Relaxed structures from a DFT study of one Ar atom in amorphous SiO2 with one OH group to six Si (modelled as Si36O75H6)

They can include metastable forms, forms that only their symmetry keeps from distorting, and reference structures, such as a clean host or a free molecule. Many lattices were held, and may come from another functional. Learned potentials proposed many of the starting structures, and made any amorphous part.

A cell of the film with one added Ar (1 Ar, 6 H, 75 O and 36 Si atoms), relaxed in r2SCAN+rVV10:
118
Lattice="11.7475 0.0264 -0.0917 0.0264 11.8436 -0.0586 -0.0916 -0.0584 12.0127" pbc="T T T"
Si 2.796 6.467 0.08
Si 5.59 10.456 0.12
O 9.131 10.752 0.278
Si 9.985 7.423 0.365
O 1.953 7.809 0.422
O 9.598 5.872 0.503
O 0.502 9.981 0.463
O 2.016 5.147 0.557
Si 9.505 0.435 0.655
O 11.122 0.486 0.835
Si 10.027 4.34 0.812
O 4.257 6.685 0.75
O 4.939 9.291 1.02
O 6.006 11.755 0.987
Si 2.728 1.57 1.125
O 1.964 0.162 1.314
Si 0.554 11.291 1.399
O 1.787 2.764 1.637
O 11.451 4.346 1.558
O 8.909 3.612 1.738
Si 1.309 4.294 1.72
Si 4.765 7.859 1.746
O 10.444 8.05 1.773
O 4.097 1.544 1.978
O 8.9 0.975 2.06
Si 5.596 0.996 2.19
O 6.642 2.227 2.176
O 6.196 7.456 2.399
Si 8.22 2.371 2.543
O 7.487 9.77 2.833
O 3.6 8.012 2.867
O 0.361 10.877 2.946
O 1.757 4.989 3.103
H 6.987 10.556 3.105
Si 10.183 7.789 3.338
Si 7.18 8.291 3.396
O 5.709 0.171 3.593
O 8.6 7.544 3.583
O 10.987 6.456 3.761
O 8.382 2.554 4.152
Si 3.264 8.78 4.239
O 10.774 9.042 4.155
Si 0.328 9.974 4.282
O 4.142 10.12 4.295
O 1.688 9.063 4.387
O 2.246 2.89 4.584
Si 1.907 4.474 4.617
O 6.955 4.611 4.718
O 6.437 8.344 4.831
Si 4.808 11.505 4.765
O 4.938 2.67 4.901
H 5.37 3.539 4.924
O 9.637 4.642 5.044
Si 10.902 5.608 5.132
O 3.521 0.615 5.152
Si 8.283 3.794 5.199
H 6.669 5.387 5.234
Si 3.478 2.213 5.389
O 0.501 4.697 5.407
O 3.144 5.191 5.359
H 3.253 6.158 5.421
O 3.87 7.821 5.441
O 0.159 10.915 5.579
Si 5.422 7.888 5.983
O 5.785 11.29 6.033
O 10.746 6.673 6.332
O 5.899 6.416 6.472
O 8.158 3.448 6.791
H 0.226 3.336 6.947
O 3.102 2.49 6.951
O 5.513 8.935 7.188
Si 0.04 10.763 7.187
Si 6.161 10.416 7.343
O 5.059 4.123 7.439
O 11.382 2.922 7.481
O 7.753 10.25 7.483
O 1.146 9.669 7.609
O 10.338 10.258 7.56
Si 5.711 5.54 7.842
Si 10.164 6.738 7.838
O 0.337 0.335 7.925
O 9.054 7.944 7.915
Si 3.659 3.559 8.01
Si 8.357 4.216 8.218
O 9.575 5.271 8.188
O 2.317 7.419 8.219
Si 9.034 9.555 8.185
O 2.646 4.808 8.266
O 7.103 5.205 8.537
Si 0.074 1.761 8.629
Si 1.976 8.908 8.742
O 5.525 11.103 8.66
O 4.703 6.365 8.787
O 11.397 7.053 8.815
Si 3.084 6.212 8.943
O 3.413 9.604 8.952
O 3.127 0.331 9.316
O 3.9 2.833 9.434
O 8.476 3.121 9.404
O 1.356 2.199 9.515
Si 4.138 10.928 9.48
O 10.602 1.618 9.58
H 11.225 7.168 9.768
O 8.957 9.834 9.782
Si 2.827 1.759 9.997
O 1.205 8.984 10.162
Si 9.502 2.408 10.438
O 2.798 6.256 10.509
O 4.386 10.844 11.065
Si 8.349 9.655 11.267
O 6.758 9.862 11.283
O 8.855 1.308 11.449
O 10.13 3.552 11.397
O 11.171 7.658 11.398
O 2.983 1.732 11.586
Ar 6.104 4.222 11.609
Si 0.744 8.602 11.648
O 8.623 8.142 11.777

A cell of the film with one added Ar (1 Ar, 6 H, 75 O and 36 Si atoms), relaxed in r2SCAN+rVV10:
118
Lattice="11.7475 0.0264 -0.0917 0.0264 11.8436 -0.0586 -0.0916 -0.0584 12.0127" pbc="T T T"
Si 2.782 6.471 0.084
Si 5.585 10.446 0.111
O 9.109 10.746 0.283
Si 9.988 7.41 0.358
O 1.941 7.816 0.431
O 0.48 9.987 0.429
O 9.601 5.858 0.486
O 2 5.15 0.553
Si 9.477 0.429 0.665
Si 10.026 4.329 0.809
O 4.246 6.679 0.752
O 11.09 0.475 0.869
O 4.93 9.284 1.013
O 6.004 11.744 0.976
Si 2.707 1.56 1.131
O 1.932 0.161 1.327
Si 0.53 11.273 1.398
O 1.787 2.769 1.644
O 11.445 4.34 1.563
O 8.898 3.608 1.73
Si 1.304 4.298 1.725
Si 4.762 7.854 1.744
O 10.455 8.026 1.77
O 4.078 1.515 1.98
O 8.848 0.974 2.058
O 6.606 2.243 2.134
Si 5.586 0.989 2.172
O 6.195 7.453 2.393
Si 8.179 2.381 2.53
O 7.499 9.758 2.833
O 3.61 8.012 2.877
O 0.356 10.808 2.933
O 1.757 5.006 3.099
H 7.004 10.549 3.101
Si 10.184 7.753 3.333
Si 7.184 8.279 3.392
O 5.724 0.176 3.582
O 8.599 7.52 3.571
O 10.976 6.412 3.749
Ar 11.312 1.844 4.034
O 8.3 2.57 4.141
Si 3.276 8.785 4.245
O 10.778 8.992 4.165
Si 0.328 9.93 4.282
O 4.137 10.137 4.29
O 1.697 9.04 4.402
O 2.334 2.938 4.571
Si 1.943 4.507 4.616
O 6.977 4.676 4.725
O 6.449 8.333 4.831
Si 4.824 11.514 4.758
O 5.007 2.681 4.95
H 5.413 3.563 4.934
O 9.669 4.578 5.05
Si 10.912 5.576 5.13
O 3.554 0.641 5.153
Si 8.269 3.803 5.2
H 6.687 5.43 5.27
Si 3.53 2.237 5.4
O 0.535 4.704 5.415
O 3.168 5.243 5.353
H 3.261 6.21 5.437
O 3.887 7.842 5.456
O 0.15 10.885 5.568
Si 5.439 7.895 5.995
O 5.804 11.289 6.021
O 10.73 6.652 6.317
O 5.909 6.426 6.5
O 8.131 3.462 6.794
O 3.116 2.499 6.956
H 0.228 3.349 6.955
O 5.536 8.945 7.196
Si 0.042 10.761 7.179
Si 6.175 10.429 7.342
O 11.378 2.938 7.486
O 5.058 4.134 7.464
O 7.767 10.268 7.489
O 1.157 9.682 7.609
O 10.348 10.254 7.571
Si 10.157 6.733 7.827
O 0.33 0.349 7.888
Si 5.71 5.55 7.868
O 9.052 7.945 7.902
Si 3.659 3.564 8.026
Si 8.345 4.217 8.227
O 9.564 5.272 8.189
O 2.318 7.421 8.206
Si 9.039 9.554 8.188
O 2.643 4.811 8.276
Si 0.067 1.762 8.619
O 7.096 5.205 8.572
Si 1.984 8.91 8.734
O 5.527 11.119 8.652
O 4.696 6.373 8.808
O 11.395 7.052 8.796
Si 3.076 6.219 8.948
O 3.423 9.603 8.942
O 3.124 0.33 9.31
O 8.475 3.116 9.407
O 1.348 2.191 9.509
O 3.89 2.835 9.451
Si 4.14 10.931 9.471
O 10.596 1.605 9.569
H 11.226 7.164 9.75
O 8.959 9.82 9.787
Si 2.816 1.752 10
O 1.214 8.974 10.154
Si 9.501 2.396 10.436
O 2.774 6.275 10.51
O 4.383 10.841 11.056
Si 8.342 9.643 11.268
O 6.749 9.844 11.273
O 8.851 1.297 11.444
O 10.137 3.532 11.398
O 11.168 7.65 11.384
O 2.958 1.713 11.59
Si 0.737 8.598 11.637
O 8.622 8.134 11.784

A cell of the film with one added Ar (1 Ar, 6 H, 75 O and 36 Si atoms), relaxed in r2SCAN+rVV10:
118
Lattice="11.7475 0.0264 -0.0917 0.0264 11.8436 -0.0586 -0.0916 -0.0584 12.0127" pbc="T T T"
Si 2.787 6.453 0.087
Si 5.595 10.443 0.119
O 9.126 10.769 0.294
Si 9.988 7.435 0.364
O 1.953 7.802 0.431
O 9.607 5.883 0.478
O 0.501 9.978 0.472
O 1.997 5.139 0.562
Si 9.507 0.453 0.653
O 11.123 0.491 0.837
Si 10.02 4.349 0.78
O 4.253 6.654 0.753
O 4.962 9.252 0.998
O 5.996 11.736 1.001
Si 2.721 1.566 1.128
O 1.963 0.155 1.309
Si 0.551 11.293 1.402
O 1.775 2.754 1.644
O 11.431 4.331 1.552
O 8.873 3.639 1.681
Si 1.29 4.283 1.723
Si 4.776 7.831 1.739
O 10.453 8.048 1.776
O 8.899 1.014 2.047
O 4.087 1.531 1.987
O 6.622 2.234 2.143
Si 5.59 0.992 2.19
O 6.198 7.415 2.405
Si 8.197 2.408 2.507
O 7.455 9.737 2.786
O 3.615 8.01 2.86
O 0.358 10.888 2.952
O 1.734 4.977 3.107
H 6.99 10.533 3.087
Si 10.193 7.791 3.342
Si 7.178 8.268 3.39
O 5.722 0.185 3.603
O 8.61 7.544 3.588
O 11.004 6.464 3.769
O 8.358 2.629 4.108
Si 3.278 8.781 4.229
O 10.785 9.044 4.157
Si 0.341 9.974 4.281
O 4.157 10.121 4.291
O 1.701 9.063 4.367
O 2.241 2.885 4.594
Si 1.898 4.468 4.621
O 6.937 4.667 4.714
O 6.444 8.336 4.831
Si 4.822 11.506 4.771
O 4.936 2.684 4.898
H 5.348 3.562 4.918
Ar 8.895 11.64 4.985
O 9.624 4.679 5.052
Si 10.907 5.621 5.142
O 3.535 0.615 5.157
Si 8.261 3.841 5.182
H 6.638 5.42 5.257
Si 3.481 2.213 5.392
O 0.493 4.69 5.415
O 3.136 5.191 5.354
H 3.245 6.158 5.415
O 3.874 7.822 5.435
O 0.193 10.903 5.587
Si 5.423 7.891 5.984
O 5.795 11.286 6.042
O 10.767 6.686 6.344
O 5.894 6.422 6.489
O 8.136 3.465 6.769
H 0.225 3.332 6.934
O 3.111 2.484 6.956
O 5.507 8.938 7.189
Si 0.052 10.753 7.192
O 5.06 4.126 7.444
Si 6.162 10.414 7.358
O 11.385 2.907 7.464
O 7.748 10.232 7.524
O 1.148 9.655 7.62
O 10.344 10.253 7.56
Si 10.179 6.731 7.85
O 0.349 0.326 7.929
Si 5.71 5.542 7.856
O 9.073 7.94 7.943
Si 3.663 3.555 8.014
Si 8.352 4.215 8.204
O 9.576 5.263 8.171
O 2.324 7.413 8.225
Si 9.048 9.552 8.206
O 2.647 4.802 8.268
O 7.104 5.205 8.547
Si 0.082 1.756 8.62
O 5.521 11.108 8.667
O 4.701 6.357 8.809
O 11.411 7.02 8.834
Si 1.984 8.901 8.75
Si 3.081 6.203 8.953
O 3.419 9.601 8.955
O 3.122 0.328 9.329
O 3.906 2.83 9.439
O 8.476 3.111 9.381
O 1.36 2.203 9.508
Si 4.136 10.927 9.49
O 10.608 1.614 9.567
H 11.235 7.153 9.784
O 8.991 9.843 9.801
Si 2.827 1.761 10.002
O 1.218 8.982 10.172
Si 9.507 2.409 10.418
O 2.78 6.245 10.515
O 4.382 10.836 11.074
Si 8.357 9.67 11.276
O 6.766 9.881 11.268
O 8.864 1.315 11.436
O 10.134 3.563 11.365
O 11.172 7.67 11.396
O 2.977 1.741 11.592
Si 0.75 8.602 11.655
O 8.623 8.159 11.792

A cell of the film with one added Ar (1 Ar, 6 H, 75 O and 36 Si atoms), relaxed in r2SCAN+rVV10:
118
Lattice="11.7475 0.0264 -0.0917 0.0264 11.8436 -0.0586 -0.0916 -0.0584 12.0127" pbc="T T T"
Si 2.807 6.525 0.05
Si 5.616 10.517 0.097
O 9.141 10.75 0.284
Si 9.984 7.415 0.364
O 1.928 7.837 0.412
O 0.498 10.014 0.43
O 9.596 5.861 0.476
O 2.119 5.19 0.614
O 4.298 6.838 0.608
Si 9.503 0.436 0.663
O 11.121 0.506 0.828
Si 10.053 4.339 0.799
O 6.071 11.816 0.941
Si 2.733 1.575 1.132
O 4.941 9.412 1.051
O 1.956 0.18 1.359
Si 0.544 11.303 1.395
O 11.496 4.388 1.5
O 1.825 2.795 1.643
Si 1.35 4.327 1.728
Si 4.783 7.94 1.692
O 8.963 3.606 1.76
O 10.476 8.009 1.776
O 4.121 1.54 1.955
O 8.911 0.968 2.076
Si 5.627 1.014 2.17
O 6.672 2.245 2.184
O 6.217 7.527 2.331
Ar 4.805 4.622 2.545
Si 8.25 2.372 2.559
O 3.613 8.015 2.819
O 7.541 9.798 2.892
O 0.321 10.858 2.929
O 1.721 4.997 3.142
H 7.007 10.574 3.125
Si 10.193 7.753 3.339
Si 7.196 8.301 3.38
O 5.715 0.166 3.562
O 8.603 7.526 3.556
O 10.979 6.415 3.78
O 8.396 2.541 4.171
Si 3.272 8.774 4.198
O 10.784 9.002 4.159
O 1.698 9.068 4.348
Si 0.322 9.957 4.265
O 4.163 10.105 4.269
O 2.282 2.881 4.58
Si 1.912 4.458 4.64
Si 4.823 11.494 4.74
O 6.972 4.594 4.759
O 6.438 8.293 4.808
O 4.972 2.622 4.981
H 5.394 3.495 5.008
O 9.649 4.608 5.089
O 3.53 0.59 5.152
Si 8.293 3.767 5.234
Si 10.911 5.578 5.159
H 6.684 5.374 5.267
Si 3.486 2.186 5.412
O 0.508 4.663 5.44
O 3.141 5.182 5.387
H 3.254 6.15 5.418
O 3.864 7.804 5.398
O 0.149 10.9 5.56
Si 5.41 7.869 5.959
O 5.819 11.274 5.994
O 10.755 6.648 6.353
O 5.87 6.403 6.48
O 8.15 3.415 6.822
O 3.076 2.47 6.965
H 0.211 3.345 6.956
O 5.493 8.932 7.152
Si 0.032 10.76 7.17
Si 6.163 10.402 7.315
O 11.364 2.932 7.488
O 5.029 4.112 7.453
O 7.75 10.216 7.489
O 1.161 9.692 7.594
O 10.339 10.236 7.552
O 0.305 0.341 7.9
Si 5.68 5.532 7.851
Si 10.167 6.71 7.857
O 9.066 7.924 7.935
Si 3.623 3.556 8.015
Si 8.33 4.205 8.241
O 2.607 4.808 8.25
O 9.551 5.255 8.206
O 2.31 7.434 8.183
Si 9.039 9.536 8.19
O 7.074 5.197 8.543
Si 0.04 1.755 8.623
O 5.514 11.107 8.616
Si 1.976 8.918 8.727
O 4.667 6.35 8.799
O 11.406 7.001 8.832
Si 3.043 6.214 8.923
O 3.415 9.601 8.97
O 3.116 0.336 9.289
O 3.852 2.847 9.449
O 8.435 3.125 9.441
O 1.316 2.174 9.528
Si 4.139 10.943 9.456
O 10.556 1.603 9.558
H 11.232 7.144 9.781
O 8.972 9.822 9.788
Si 2.795 1.748 9.995
O 1.184 8.988 10.136
Si 9.48 2.397 10.444
O 2.712 6.27 10.48
O 4.415 10.898 11.038
Si 8.358 9.653 11.272
O 6.767 9.869 11.272
O 10.138 3.53 11.393
O 11.152 7.68 11.383
O 8.837 1.303 11.461
O 2.955 1.702 11.583
Si 0.724 8.624 11.627
O 8.616 8.145 11.804

A cell of the film with one added Ar (1 Ar, 6 H, 75 O and 36 Si atoms), relaxed in r2SCAN+rVV10:
118
Lattice="11.7475 0.0264 -0.0917 0.0264 11.8436 -0.0586 -0.0916 -0.0584 12.0127" pbc="T T T"
Si 2.814 6.532 0.069
Si 5.631 10.514 0.121
O 9.158 10.745 0.311
Si 9.996 7.409 0.383
O 1.949 7.856 0.424
O 0.499 10.018 0.444
O 9.605 5.855 0.487
O 2.11 5.208 0.635
O 4.307 6.832 0.626
Si 9.514 0.434 0.684
O 11.132 0.513 0.849
Si 10.057 4.333 0.814
O 6.078 11.812 0.971
Si 2.749 1.574 1.147
O 4.959 9.403 1.071
O 1.966 0.181 1.365
Si 0.555 11.307 1.41
O 11.497 4.378 1.522
O 1.837 2.797 1.641
Si 1.351 4.325 1.742
Si 4.797 7.932 1.711
O 8.961 3.604 1.772
O 10.485 7.998 1.797
O 4.127 1.534 1.989
O 8.922 0.967 2.097
Si 5.632 1.007 2.201
O 6.678 2.237 2.216
O 6.231 7.515 2.35
Ar 4.823 4.611 2.544
Si 8.258 2.369 2.579
O 3.627 8.009 2.838
O 7.546 9.791 2.915
O 0.339 10.861 2.945
O 1.726 4.984 3.16
H 7.011 10.566 3.151
Si 10.204 7.752 3.362
Si 7.205 8.292 3.402
O 5.721 0.157 3.591
O 8.615 7.523 3.581
O 10.996 6.421 3.812
O 8.416 2.544 4.19
Si 3.28 8.765 4.218
O 10.792 9.01 4.173
Si 0.335 9.959 4.28
O 4.174 10.093 4.299
O 1.707 9.063 4.362
O 2.288 2.861 4.589
Si 1.904 4.435 4.656
O 6.953 4.57 4.786
O 6.442 8.279 4.826
Si 4.833 11.483 4.771
O 4.974 2.604 5.005
H 5.405 3.474 5.031
O 9.624 4.642 5.112
O 3.536 0.574 5.187
Si 10.914 5.574 5.183
Si 8.29 3.766 5.255
H 6.667 5.354 5.289
Si 3.488 2.172 5.433
O 0.49 4.621 5.444
O 3.12 5.167 5.417
H 3.237 6.135 5.439
O 3.867 7.789 5.417
O 0.164 10.901 5.576
Si 5.413 7.858 5.977
O 5.833 11.262 6.02
O 10.796 6.635 6.389
O 5.876 6.393 6.499
O 8.157 3.402 6.841
O 3.066 2.47 6.981
H 0.219 3.336 6.978
O 5.498 8.92 7.171
Si 0.048 10.761 7.185
Si 6.179 10.385 7.339
O 11.38 2.935 7.527
O 5.026 4.107 7.464
O 7.764 10.191 7.51
O 1.178 9.692 7.607
O 10.355 10.24 7.571
O 0.325 0.341 7.915
Si 5.683 5.521 7.87
Si 10.196 6.692 7.89
Si 3.62 3.555 8.028
O 9.109 7.917 7.971
O 9.554 5.245 8.22
O 2.32 7.434 8.202
Si 9.063 9.53 8.215
Si 8.335 4.193 8.259
O 2.606 4.806 8.27
O 7.076 5.181 8.562
O 5.534 11.09 8.642
Si 0.055 1.748 8.651
Si 1.986 8.918 8.745
O 4.673 6.341 8.818
Si 3.048 6.211 8.943
O 11.434 6.95 8.875
O 3.426 9.595 8.998
O 3.139 0.332 9.306
O 3.859 2.847 9.461
O 8.444 3.113 9.458
Si 4.156 10.935 9.48
O 10.564 1.589 9.579
O 1.327 2.156 9.567
H 11.257 7.109 9.821
O 8.992 9.826 9.811
Si 2.814 1.742 10.017
O 1.18 8.992 10.146
Si 9.488 2.386 10.462
O 2.718 6.27 10.5
O 4.431 10.893 11.062
Si 8.375 9.653 11.294
O 6.785 9.874 11.295
O 10.145 3.521 11.41
O 11.168 7.673 11.407
O 8.843 1.295 11.481
O 2.995 1.696 11.602
Si 0.733 8.629 11.641
O 8.631 8.143 11.821

A cell of the film with one added Ar (1 Ar, 6 H, 75 O and 36 Si atoms), relaxed in r2SCAN+rVV10:
118
Lattice="11.7475 0.0264 -0.0917 0.0264 11.8436 -0.0586 -0.0916 -0.0584 12.0127" pbc="T T T"
Si 2.798 6.453 0.046
Si 5.535 10.419 0.152
O 9.125 10.778 0.201
Si 9.97 7.447 0.316
O 1.983 7.813 0.388
O 1.962 5.154 0.489
O 9.597 5.893 0.482
O 0.513 9.969 0.48
Si 9.514 0.454 0.595
O 11.13 0.487 0.784
Si 10.029 4.363 0.799
O 4.248 6.628 0.755
O 5.911 11.739 1.009
Si 2.748 1.595 1.111
O 4.906 9.245 1.054
O 1.977 0.183 1.232
Si 0.572 11.313 1.365
O 1.763 2.772 1.581
O 11.432 4.371 1.59
O 8.88 3.622 1.678
Si 1.294 4.306 1.681
O 10.355 8.123 1.723
Si 4.739 7.804 1.759
O 8.909 0.986 2.004
O 4.071 1.569 2.038
Si 5.564 0.991 2.224
O 6.639 2.198 2.185
O 6.179 7.417 2.409
Si 8.226 2.373 2.505
O 7.44 9.764 2.767
O 3.564 7.942 2.873
O 0.406 10.943 2.928
O 1.8 4.998 3.044
H 6.965 10.55 3.081
Si 10.153 7.868 3.297
Si 7.153 8.297 3.376
O 5.679 0.17 3.633
O 8.584 7.576 3.595
O 11.027 6.572 3.703
O 8.446 2.578 4.107
O 10.721 9.146 4.091
Si 3.212 8.768 4.208
Si 0.315 10.022 4.25
O 4.05 10.133 4.193
O 1.632 9.046 4.357
O 2.222 2.912 4.571
Si 1.913 4.502 4.568
O 6.949 4.568 4.689
O 6.392 8.401 4.799
Si 4.719 11.483 4.755
O 4.907 2.641 4.91
H 5.354 3.503 4.937
O 9.635 4.755 4.903
O 3.446 0.613 5.138
Si 8.337 3.838 5.132
Si 10.919 5.692 5.053
H 6.649 5.359 5.176
O 0.501 4.76 5.332
O 3.15 5.211 5.318
Si 3.434 2.21 5.384
H 3.243 6.177 5.402
O 3.837 7.856 5.437
O 0.163 10.958 5.553
Si 5.401 7.879 5.946
O 5.608 11.203 6.068
O 10.767 6.732 6.276
O 5.892 6.393 6.375
O 8.31 3.529 6.733
O 3.062 2.5 6.949
H 0.332 3.354 6.965
O 5.528 8.841 7.213
Si 0.021 10.809 7.16
Si 6.116 10.345 7.343
O 5.016 4.15 7.361
O 7.72 10.28 7.357
O 11.483 2.965 7.51
O 10.287 10.398 7.531
O 1.041 9.636 7.58
Si 5.708 5.544 7.763
Si 10.186 6.836 7.779
O 9.069 8.031 7.828
O 0.404 0.355 7.911
Ar 6.487 1.626 8.007
Si 3.631 3.599 7.974
Si 8.996 9.636 8.112
Si 8.424 4.288 8.172
O 2.618 4.849 8.216
O 9.599 5.386 8.178
O 2.307 7.444 8.205
O 7.103 5.198 8.448
Si 0.145 1.772 8.638
O 4.708 6.38 8.709
Si 1.915 8.924 8.711
O 5.568 10.926 8.741
O 11.405 7.183 8.764
Si 3.092 6.238 8.904
O 3.324 9.68 8.864
O 3.291 0.407 9.315
O 3.906 2.938 9.424
O 8.579 3.224 9.379
Si 4.139 10.897 9.495
O 10.647 1.638 9.559
O 1.41 2.166 9.566
H 11.23 7.236 9.721
O 8.845 9.902 9.705
Si 2.913 1.804 10.012
O 1.199 9.015 10.158
Si 9.563 2.454 10.412
O 2.845 6.262 10.477
O 4.313 10.742 11.085
Si 8.311 9.68 11.212
O 6.722 9.856 11.329
O 8.881 1.352 11.399
O 10.199 3.572 11.395
O 11.193 7.652 11.391
O 3.104 1.778 11.599
Si 0.757 8.606 11.641
O 8.636 8.156 11.659

A cell of the film (6 H, 75 O and 36 Si atoms), relaxed in r2SCAN+rVV10:
117
Lattice="11.7475 0.0264 -0.0917 0.0264 11.8436 -0.0586 -0.0916 -0.0584 12.0127" pbc="T T T"
Si 2.8 6.456 0.082
Si 5.593 10.453 0.114
O 9.13 10.752 0.278
Si 9.986 7.422 0.365
O 1.952 7.795 0.429
O 9.601 5.871 0.501
O 0.506 9.971 0.47
O 2.028 5.133 0.56
Si 9.506 0.435 0.654
O 4.264 6.675 0.747
O 11.123 0.48 0.831
Si 10.03 4.34 0.808
O 4.942 9.283 1.007
O 6.011 11.747 0.987
Si 2.724 1.565 1.125
O 1.965 0.154 1.315
Si 0.554 11.286 1.4
O 1.784 2.755 1.648
O 11.453 4.345 1.554
O 8.909 3.613 1.732
Si 1.311 4.287 1.723
Si 4.77 7.854 1.74
O 10.446 8.048 1.774
O 4.099 1.537 1.97
O 8.903 0.978 2.059
Si 5.599 0.995 2.183
O 6.642 2.229 2.159
O 6.201 7.457 2.397
Si 8.218 2.373 2.537
O 7.491 9.77 2.835
O 3.607 8.012 2.862
O 0.356 10.879 2.949
O 1.754 4.986 3.105
H 6.991 10.557 3.104
Si 10.186 7.787 3.339
Si 7.183 8.29 3.396
O 5.714 0.177 3.591
O 8.603 7.544 3.586
O 10.989 6.452 3.761
O 8.372 2.558 4.147
Si 3.27 8.782 4.232
O 10.778 9.038 4.157
Si 0.331 9.972 4.281
O 4.147 10.122 4.287
O 1.693 9.065 4.38
O 2.246 2.891 4.591
Si 1.907 4.475 4.621
O 6.953 4.617 4.719
O 6.44 8.341 4.83
Si 4.813 11.507 4.76
O 4.94 2.675 4.899
H 5.372 3.544 4.922
O 9.637 4.638 5.043
O 3.527 0.617 5.149
Si 10.901 5.607 5.133
Si 8.279 3.796 5.198
H 6.668 5.391 5.237
Si 3.482 2.214 5.39
O 0.501 4.698 5.412
O 3.143 5.195 5.36
H 3.25 6.162 5.421
O 3.872 7.825 5.438
O 0.164 10.91 5.58
Si 5.423 7.89 5.983
O 5.79 11.29 6.027
O 10.741 6.673 6.331
O 5.898 6.418 6.476
O 8.153 3.453 6.791
H 0.221 3.337 6.94
O 3.11 2.486 6.954
O 5.514 8.939 7.187
Si 0.041 10.759 7.188
Si 6.162 10.42 7.342
O 5.061 4.124 7.444
O 11.377 2.917 7.47
O 7.753 10.257 7.49
O 1.145 9.668 7.616
O 10.337 10.253 7.555
Si 5.71 5.543 7.846
Si 10.159 6.739 7.837
O 0.335 0.333 7.925
O 9.046 7.944 7.912
Si 3.661 3.558 8.012
Si 8.354 4.218 8.22
O 9.574 5.271 8.19
O 2.317 7.418 8.221
Si 9.034 9.555 8.184
O 2.647 4.807 8.264
O 7.101 5.207 8.544
Si 0.071 1.761 8.622
Si 1.977 8.907 8.746
O 5.52 11.11 8.654
O 4.701 6.366 8.791
O 11.391 7.061 8.812
Si 3.083 6.21 8.945
O 3.414 9.604 8.953
O 3.121 0.333 9.316
O 3.898 2.835 9.439
O 8.471 3.123 9.408
O 1.353 2.204 9.505
Si 4.136 10.932 9.478
O 10.598 1.619 9.572
H 11.221 7.175 9.766
O 8.965 9.831 9.782
Si 2.82 1.761 9.996
O 1.213 8.979 10.17
Si 9.502 2.408 10.436
O 2.793 6.251 10.51
O 4.389 10.851 11.063
Si 8.351 9.654 11.265
O 6.76 9.863 11.273
O 8.859 1.307 11.447
O 10.133 3.551 11.393
O 11.172 7.655 11.398
O 2.966 1.733 11.586
Si 0.748 8.593 11.653
O 8.624 8.142 11.778

A cell of the film (6 H, 75 O and 36 Si atoms), relaxed in r2SCAN+rVV10:
117
Lattice="12.1212 -0.1404 -0.359 -0.1419 11.7578 -0.3131 -0.3611 -0.3112 11.8695" pbc="T T T"
O 7.958 0.91 -0.175
O 9.265 9.606 -0.198
O 0.416 0.036 0.019
Si 1.928 0.576 0.195
Si 7.61 4.341 0.203
O 10.507 1.405 0.28
O 8.799 3.326 0.593
O 7.942 5.872 0.572
O 1.772 2.086 0.74
Si 9.001 1.726 0.753
Si 2.22 3.628 0.755
O 6.279 3.788 0.915
O 2.532 11.336 0.926
O 3.45 7.667 1.173
O 3.72 3.617 1.33
Si 9.749 9.271 1.306
O 11.365 9.277 1.346
O 1.28 4.593 1.652
O 9.354 7.767 1.745
Si 5.094 4.183 1.918
Si 8.028 6.854 1.861
O 6.817 7.946 1.892
O 5.023 5.78 2.035
O 8.851 1.245 2.283
O 0.442 7.073 2.252
O 9.118 10.374 2.299
Si 3.96 6.905 2.501
Si 2.108 10.945 2.453
Si 0.224 8.611 2.706
O 1.63 9.41 2.654
Si 1.204 5.747 2.788
O 5.772 10.223 2.785
O 1.031 0.18 3.134
O 8.053 5.858 3.134
O 2.705 6.197 3.234
Si 6.132 8.694 3.151
Si 9.282 0.075 3.325
O 5.414 3.541 3.347
O 3.355 11.143 3.436
O 4.741 7.915 3.493
O 5.61 0.958 3.769
O 11.671 8.496 3.821
Si 4.926 11.208 3.757
O 10.784 0.326 3.877
O 0.34 2.543 4.064
O 0.401 5.17 4.058
H 7.984 6.144 4.052
Si 0.194 0.949 4.264
O 3.311 2.297 4.254
Si 4.933 2.345 4.29
H 7.474 0.658 4.45
O 7.151 8.675 4.401
O 8.256 0.096 4.575
H 2.858 1.868 4.994
Si 0.223 3.869 4.983
O 10.858 3.684 5.288
Si 11.166 8.691 5.332
O 5.066 10.824 5.319
O 9.577 9.042 5.404
O 0.859 0.595 5.706
Si 8.038 8.657 5.736
H 5.927 10.708 5.748
O 5.494 2.598 5.775
O 1.344 3.928 6.153
O 11.443 7.329 6.158
O 7.964 7.118 6.256
O -0.093 10.014 6.362
O 4.712 5.006 6.694
Si 0.391 11.498 6.728
Si 10.378 4.005 6.796
O 8.927 4.722 6.809
O 7.363 9.661 6.838
Si 4.86 3.423 7.003
H 5.34 5.608 7.12
O 3.378 2.797 7.309
O 11.497 5.014 7.425
O 11.462 0.305 7.524
Si 8.459 6.147 7.457
Si 1.937 3.503 7.592
Si 11.312 6.608 7.601
O 10.365 2.684 7.718
O 1.886 -0.234 7.931
O 9.785 6.8 8.144
O 5.88 3.182 8.228
Si 11.552 1.736 8.276
O 0.887 2.503 8.314
O 7.203 5.982 8.449
Si 7.191 9.782 8.457
O 2.244 4.707 8.641
O 3.544 10.206 8.945
O 7.049 11.343 8.93
O 0.277 7.304 8.997
O 5.854 9.02 8.989
O 8.489 9.057 9.1
Si 2.102 10.9 9.06
H 7.232 5.35 9.19
O 0.922 9.834 9.351
Si 5.654 3.125 9.813
O 11.369 1.519 9.862
Si 4.683 9.634 9.939
O 9.855 11.043 9.902
Si 2.859 4.661 10.137
Si 0.347 8.515 10.068
O 4.268 3.857 10.184
O 10.95 8.633 10.185
Si 9.578 9.481 10.214
O 5.662 1.578 10.266
O 6.916 3.946 10.47
O 2.284 0.215 10.603
Si 6.494 0.232 10.584
O 3.102 6.157 10.667
O 5.33 10.849 10.813
Si 10.918 0.393 10.93
O 4.017 8.562 10.925
O 1.828 3.892 11.114
O 1.376 8.094 11.241
Si 2.891 7.541 11.462
